Relaxed surfaces of Nb2VSe4 (P21/m)

Miller indices refer to the conventional cell with roughly a = 10.1 Å, b = 3.5 Å, c = 10.1 Å, beta = 121.3°. A slab's termination, or an adsorbate's site, needn't be the most stable one. Unless it was free, the lattice is the bulk crystal's, which may come from another functional.

A (10-1) slab (8 Nb, 16 Se and 4 V atoms), relaxed in r2SCAN with the first 18 atoms held:
28
Lattice="7.0727 0 0 0.0232 9.9769 0 0 0 22.0476" pbc="T T F"
Se 2.653 8.103 6.22
Se 6.189 8.103 6.22
Se 0.871 5.094 6.504
Se 4.408 5.094 6.504
Se 0.871 1.349 6.577
Se 4.407 1.349 6.577
Nb 2.64 3.184 7.099
Nb 6.176 3.184 7.099
Nb 0.885 8.78 7.962
Nb 4.422 8.78 7.962
Nb 2.642 6.443 8.192
Nb 6.178 6.443 8.192
Nb 0.869 2.1 9.099
Nb 4.405 2.1 9.099
Se 2.637 0.079 9.5
Se 6.174 0.079 9.5
Se 2.636 3.947 9.483
Se 6.172 3.947 9.483
Se 0.87 7.073 9.962
Se 4.407 7.073 9.962
V 0.871 9.304 11.287
V 4.407 9.304 11.287
Se 0.925 1.902 11.94
Se 4.462 1.902 11.94
Se 2.622 8.449 12.927
Se 6.158 8.449 12.927
V 2.715 0.818 13.213
V 6.251 0.818 13.213

A (10-1) slab (8 Nb, 16 Se and 4 V atoms), relaxed in r2SCAN with the first 10 atoms held:
28
Lattice="7.0727 0 0 0.0232 9.9769 0 0 0 22.0476" pbc="T T F"
V 2.714 0.83 6.336
V 6.25 0.83 6.336
Se 2.621 8.462 6.612
Se 6.157 8.462 6.612
Se 0.924 1.916 7.607
Se 4.461 1.916 7.607
V 0.871 9.321 8.251
V 4.407 9.321 8.251
Se 0.871 7.089 9.57
Se 4.408 7.089 9.57
Se 2.647 4.022 9.895
Se 6.183 4.022 9.895
Se 2.635 0.15 10.016
Se 6.172 0.15 10.016
Nb 0.879 2.18 10.377
Nb 4.415 2.18 10.377
Nb 2.643 6.42 11.369
Nb 6.179 6.42 11.369
Nb 0.885 8.821 11.54
Nb 4.421 8.821 11.54
Nb 2.641 3.24 12.334
Nb 6.177 3.24 12.334
Se 0.872 1.412 12.894
Se 4.408 1.412 12.894
Se 0.874 5.115 13.015
Se 4.411 5.115 13.015
Se 2.652 8.144 13.286
Se 6.189 8.144 13.286

A (10-1) slab with H added as an adsorbate (1 H, 8 Nb, 16 Se and 4 V atoms, net moment 0.9 μB), relaxed in r2SCAN with the first 18 atoms held:
29
Lattice="7.0727 0 0 0.0232 9.9769 0 0 0 22.0476" pbc="T T F"
Se 2.653 8.103 6.22
Se 6.189 8.103 6.22
Se 0.871 5.094 6.504
Se 4.408 5.094 6.504
Se 0.871 1.349 6.577
Se 4.407 1.349 6.577
Nb 2.64 3.184 7.099
Nb 6.176 3.184 7.099
Nb 0.885 8.78 7.962
Nb 4.422 8.78 7.962
Nb 2.642 6.443 8.192
Nb 6.178 6.443 8.192
Nb 0.869 2.1 9.099
Nb 4.405 2.1 9.099
Se 2.637 0.079 9.5
Se 6.174 0.079 9.5
Se 2.636 3.947 9.483
Se 6.172 3.947 9.483
Se 0.866 7.088 9.966
Se 4.409 7.086 9.961
V 0.836 9.319 11.341
V 4.456 9.326 11.314
Se 0.886 1.937 11.785
Se 4.448 1.749 12.249
Se 6.165 8.362 12.93
Se 2.637 8.479 12.876
V 6.484 0.692 13.242
V 2.342 0.828 13.338
H 0.831 0.777 14.388

A (10-1) slab with N added as an adsorbate (1 N, 8 Nb, 16 Se and 4 V atoms, net moment 0.2 μB), relaxed in r2SCAN with the first 18 atoms held:
29
Lattice="7.0727 0 0 0.0232 9.9769 0 0 0 22.0476" pbc="T T F"
Se 2.653 8.103 6.22
Se 6.189 8.103 6.22
Se 0.871 5.094 6.504
Se 4.408 5.094 6.504
Se 0.871 1.349 6.577
Se 4.407 1.349 6.577
Nb 2.64 3.184 7.099
Nb 6.176 3.184 7.099
Nb 0.885 8.78 7.962
Nb 4.422 8.78 7.962
Nb 2.642 6.443 8.192
Nb 6.178 6.443 8.192
Nb 0.869 2.1 9.099
Nb 4.405 2.1 9.099
Se 2.637 0.079 9.5
Se 6.174 0.079 9.5
Se 2.636 3.947 9.483
Se 6.172 3.947 9.483
Se 0.873 7.071 9.96
Se 4.408 7.091 9.963
V 0.886 9.306 11.25
V 4.433 9.344 11.323
Se 0.864 1.858 11.781
Se 4.396 1.695 12.531
Se 2.615 8.444 12.897
Se 6.213 8.43 12.911
V 2.204 0.71 13.403
V 6.597 0.71 13.426
N 0.854 0.819 14.553

A (10-1) slab (8 Nb, 16 Se and 4 V atoms, net moment 0.1 μB), relaxed in r2SCAN with the first 18 atoms held:
28
Lattice="7.0727 0 0 0.0232 9.9769 0 0 0 22.0476" pbc="T T F"
Se 2.653 8.103 6.22
Se 6.189 8.103 6.22
Se 0.871 5.094 6.504
Se 4.408 5.094 6.504
Se 0.871 1.349 6.577
Se 4.407 1.349 6.577
Nb 2.64 3.184 7.099
Nb 6.176 3.184 7.099
Nb 0.885 8.78 7.962
Nb 4.422 8.78 7.962
Nb 2.642 6.443 8.192
Nb 6.178 6.443 8.192
Nb 0.869 2.1 9.099
Nb 4.405 2.1 9.099
Se 2.637 0.079 9.5
Se 6.174 0.079 9.5
Se 2.636 3.947 9.483
Se 6.172 3.947 9.483
Se 0.867 7.097 9.973
Se 4.408 7.073 9.958
V 4.407 9.307 11.273
V 0.857 9.341 11.362
Se 0.91 1.941 11.858
Se 4.464 1.861 12.048
Se 2.63 8.45 12.902
Se 6.15 8.412 12.961
V 2.585 0.826 13.175
V 6.366 0.758 13.233
